Relaxed crystal structures

Ag4CoS3 (I4/mmm), relaxed in r2SCAN+rVV10:
{"group": "I4/mmm", "cell": {"a": 3.513, "c": 21.511}, "sites": [["Ag", "4e", 0, 0, 0.2215], ["Ag", "4e", 0, 0, 0.3619], ["Co", "2a", 0, 0, 0], ["S", "2b", 0, 0, 0.5], ["S", "4e", 0, 0, 0.1024]]}

Ag4CoS3 (R-3), relaxed in r2SCAN+rVV10:
{"group": "R-3", "cell": {"a": 5.794, "c": 28.123}, "sites": [["Co", "6c", 0, 0, 0.3338], ["S", "18f", 0.3746, 0.0032, 0.0446], ["Ag", "18f", 0.5116, 0.0044, 0.1287], ["Ag", "6c", 0, 0, 0.0991]]}

Ag4CoS3 (Cc), relaxed in r2SCAN+rVV10:
{"group": "Cc", "cell": {"a": 7.261, "b": 12.806, "c": 6.889, "beta": 107.89}, "sites": [["Co", "4a", 0.375, 0.0663, 0.125], ["Ag", "4a", 0.2738, 0.416, 0.2407], ["Ag", "4a", 0.3469, 0.7588, 0.0514], ["Ag", "4a", 0.4747, 0.3931, 0.9302], ["Ag", "4a", 0.6078, 0.7161, 0.8217], ["S", "4a", 0.0422, 0.0771, 0.0654], ["S", "4a", 0.9711, 0.429, 0.9713], ["S", "4a", 0.994, 0.699, -0.0241]]}

Ag4CoS3 (Pc), relaxed in r2SCAN+rVV10:
{"group": "Pc", "cell": {"a": 30.237, "b": 6.505, "c": 5.815, "beta": 87.57}, "sites": [["Co", "2a", 0.0006, 0.1251, 0.0008], ["Co", "2a", -0.0005, 0.6244, -0.0007], ["S", "2a", 0.0386, 0.1263, 0.3233], ["S", "2a", 0.0383, 0.6233, 0.3199], ["S", "2a", 0.9626, 0.1221, 0.6798], ["S", "2a", 0.96, 0.6239, 0.6788], ["Ag", "2a", 0.1173, 0.1268, 0.3076], ["Ag", "2a", 0.1173, 0.6196, 0.307], ["S", "2a", 0.1958, 0.1254, 0.2923], ["S", "2a", 0.1961, 0.6237, 0.2946], ["Co", "2a", 0.2338, 0.1251, 0.6132], ["Co", "2a", 0.2347, 0.6247, 0.6144], ["S", "2a", 0.273, 0.1221, -0.0703], ["S", "2a", 0.2736, 0.6239, -0.0627], ["Ag", "2a", 0.3503, 0.0123, -0.1547], ["Ag", "2a", 0.3539, 0.5487, -0.0435], ["S", "2a", 0.3959, 0.2475, 0.1229], ["Ag", "2a", 0.4689, 0.0495, 0.0494], ["Ag", "2a", 0.4522, 0.6206, -0.1125], ["S", "2a", 0.4976, 0.2857, 0.7184], ["Ag", "2a", 0.5509, -0.1375, -0.0838], ["Ag", "2a", 0.5741, 0.5502, 0.2565], ["S", "2a", 0.5991, 0.2054, 0.0689], ["Ag", "2a", 0.6754, 0.0386, -0.0221], ["Ag", "2a", 0.6573, 0.6317, -0.1866], ["S", "2a", 0.7001, 0.2967, 0.668], ["Ag", "2a", 0.7584, 0.0153, 0.2071], ["Ag", "2a", 0.7668, 0.4797, 0.2032], ["Ag", "2a", 0.8228, 0.2334, 0.4422], ["Ag", "2a", 0.8227, 0.7673, 0.4389], ["Ag", "2a", 0.8853, 0.013, 0.677], ["Ag", "2a", 0.881, 0.4969, 0.6788]]}

Ag4CoS3 (Pc), relaxed in r2SCAN+rVV10:
{"group": "Pc", "cell": {"a": 29.862, "b": 6.564, "c": 5.836, "beta": 85.22}, "sites": [["S", "2a", 0.1952, 0.1233, 0.2561], ["S", "2a", 0.196, 0.6218, 0.258], ["Co", "2a", 0.2334, 0.1247, 0.5702], ["Co", "2a", 0.2344, 0.6244, 0.5711], ["S", "2a", 0.2731, 0.1215, 0.8804], ["S", "2a", 0.2736, 0.6239, 0.8879], ["Ag", "2a", 0.3508, 0.0042, 0.7778], ["Ag", "2a", 0.3549, 0.5469, 0.8815], ["S", "2a", 0.3971, 0.2482, 0.0392], ["Ag", "2a", 0.4703, 0.0494, 0.9535], ["Ag", "2a", 0.4541, 0.6207, 0.7912], ["S", "2a", 0.4995, 0.2838, 0.6135], ["Ag", "2a", 0.5511, 0.8558, 0.7852], ["Ag", "2a", 0.5773, 0.5542, 0.122], ["S", "2a", 0.6025, 0.203, 0.9355], ["Ag", "2a", 0.6867, 0.0772, 0.8739], ["Ag", "2a", 0.648, 0.687, 0.7483], ["S", "2a", 0.7043, 0.3114, 0.5242], ["Ag", "2a", 0.7614, 0.4069, 0.8491], ["Ag", "2a", 0.765, 0.8524, 0.7824], ["S", "2a", 0.8426, 0.3748, 0.7269], ["S", "2a", 0.8443, 0.8768, 0.7188], ["Co", "2a", 0.8823, 0.3752, 0.0371], ["Co", "2a", 0.8821, 0.8749, 0.037], ["S", "2a", 0.921, 0.3776, 0.3511], ["S", "2a", 0.9212, 0.8772, 0.3504], ["Ag", "2a", 1.0002, 0.9958, 0.3263], ["Ag", "2a", 0.9995, 0.4952, 0.3271], ["Ag", "2a", 0.0585, 0.253, 0.5529], ["Ag", "2a", 0.0585, 0.7484, 0.5518], ["Ag", "2a", 0.1168, 0.0048, 0.2779], ["Ag", "2a", 0.1178, 0.5028, 0.278]]}

Ag4CoS3 (P21/c), relaxed in r2SCAN+rVV10:
{"group": "P2_1/c", "cell": {"a": 30.305, "b": 6.468, "c": 5.838, "beta": 88.87}, "sites": [["Ag", "4e", -0.0002, 0.8733, 0.7456], ["S", "4e", 0.0782, 0.8755, 0.7453], ["S", "4e", 0.0788, 0.3737, 0.7482], ["Co", "4e", 0.1162, 0.8752, 0.0702], ["Co", "4e", 0.1172, 0.3747, 0.0714], ["S", "4e", 0.1552, 0.8723, 0.3907], ["S", "4e", 0.1562, 0.3738, 0.3981], ["Ag", "4e", 0.2316, 0.7615, 0.3151], ["Ag", "4e", 0.2362, 0.2939, 0.4248], ["S", "4e", 0.2786, 0.9927, 0.5997], ["Ag", "4e", 0.3527, 0.7959, 0.5309], ["Ag", "4e", 0.3335, 0.3728, 0.3701], ["S", "4e", 0.3783, 0.0377, 0.2106], ["Ag", "4e", 0.4382, 0.762, 0.7588], ["Ag", "4e", 0.4392, 0.2148, 0.7607], ["Ag", "2b", 0.5, 0, 0], ["Ag", "2d", 0.5, 0, 0.5]]}

Ag4CoS3 (P-1), relaxed in r2SCAN+rVV10:
{"group": "P-1", "cell": {"a": 6.501, "b": 6.682, "c": 8.399, "alpha": 71.21, "beta": 88.92, "gamma": 65.66}, "sites": [["Co", "2i", 0.0944, 0.819, 0.1633], ["S", "2i", 0.1173, 0.1752, 0.0612], ["S", "2i", 0.4089, 0.4787, 0.2605], ["S", "2i", 0.8688, 0.8197, 0.3705], ["Ag", "2i", 1.0559, 0.1554, 0.3587], ["Ag", "2i", 0.4874, 0.0772, 0.2189], ["Ag", "2i", 0.2878, 0.5069, 0.9223], ["Ag", "2i", 0.3283, 0.4374, 0.5919]]}

Ag4CoS3 (P21/c), relaxed in r2SCAN+rVV10:
{"group": "P2_1/c", "cell": {"a": 15.098, "b": 6.388, "c": 5.794, "beta": 97.26}, "sites": [["Co", "4e", -0.004, 0.8756, 0.7455], ["S", "4e", 0.0756, 0.8692, 0.094], ["S", "4e", 0.0826, 0.3771, 0.1128], ["Ag", "4e", 0.2298, 0.776, 0.0521], ["Ag", "4e", 0.2476, 0.3259, 0.2283], ["S", "4e", 0.3307, 0.989, 0.3888], ["Ag", "4e", 0.4563, 0.1718, 0.6441], ["Ag", "4e", 0.4073, 0.5855, 0.498]]}

Ag4CoS3 (Pca21), relaxed in r2SCAN+rVV10:
{"group": "Pca2_1", "cell": {"a": 6.531, "b": 30.761, "c": 5.789}, "sites": [["Ag", "4a", 0.0106, 0.06, 0.0126], ["Ag", "4a", 0.0169, 0.0585, 0.4906], ["Ag", "4a", 0.0831, 0.2718, 0.4565], ["Ag", "4a", 0.1251, 0.5002, 0.1502], ["Ag", "4a", 0.1304, 0.7326, 0.5], ["Ag", "4a", 0.2072, 0.1928, 0.9681], ["Ag", "4a", 0.2345, 0.8643, 0.9725], ["Ag", "4a", 0.2483, 0.9973, 0.7511], ["Co", "4a", 0.1243, 0.3851, 0.8197], ["Co", "4a", 0.1249, 0.6152, 0.8184], ["S", "4a", 0.0526, 0.1239, 0.7483], ["S", "4a", 0.053, 0.7937, 0.774], ["S", "4a", 0.1245, 0.4229, 0.1506], ["S", "4a", 0.1254, 0.6534, 0.4847], ["S", "4a", 0.1258, 0.5775, 0.1489], ["S", "4a", 0.1262, 0.3479, 0.4913]]}

Ag4CoS3 (Pc), no spin, relaxed in r2SCAN+rVV10:
{"group": "Pc", "cell": {"a": 30.631, "b": 6.547, "c": 5.803, "beta": 90.21}, "sites": [["Co", "2a", 0.0003, 0.8744, 0.0945], ["Co", "2a", 0, 0.3747, 0.095], ["S", "2a", 0.9622, 0.8737, 0.4221], ["S", "2a", 0.962, 0.3731, 0.4263], ["S", "2a", 0.0381, 0.8746, 0.7639], ["S", "2a", 0.0378, 0.3752, 0.7649], ["Ag", "2a", 0.1157, 0.8743, 0.7655], ["Ag", "2a", 0.1155, 0.3737, 0.7657], ["S", "2a", 0.1933, 0.8756, 0.7683], ["S", "2a", 0.193, 0.3746, 0.7669], ["Co", "2a", 0.2311, 0.8749, 0.0999], ["Co", "2a", 0.2308, 0.3743, 0.0987], ["S", "2a", 0.2692, 0.8756, 0.4346], ["S", "2a", 0.2682, 0.3759, 0.428], ["Ag", "2a", 0.3446, 0.3316, 0.465], ["Ag", "2a", 0.3486, 0.8808, 0.4205], ["S", "2a", 0.4104, 0.7984, 0.154], ["Ag", "2a", 0.4233, 0.454, 0.9659], ["Ag", "2a", 0.4819, 0.9563, 0.9728], ["S", "2a", 0.4949, 0.2992, 0.1565], ["Ag", "2a", 0.5538, 0.7721, 0.3885], ["Ag", "2a", 0.5609, 0.2787, 0.3881], ["S", "2a", 0.6193, 0.8017, 0.1587], ["Ag", "2a", 0.6349, 0.4632, 0.963], ["Ag", "2a", 0.6894, 0.9918, 0.9519], ["S", "2a", 0.7026, 0.3014, 0.188], ["Ag", "2a", 0.767, 0.2538, 0.9275], ["Ag", "2a", 0.768, 0.255, 0.4457], ["Ag", "2a", 0.8258, 0.9977, 0.1881], ["Ag", "2a", 0.8274, 0.5005, 0.1878], ["Ag", "2a", 0.8854, 0.249, 0.4333], ["Ag", "2a", 0.8855, 0.2445, 0.9444]]}
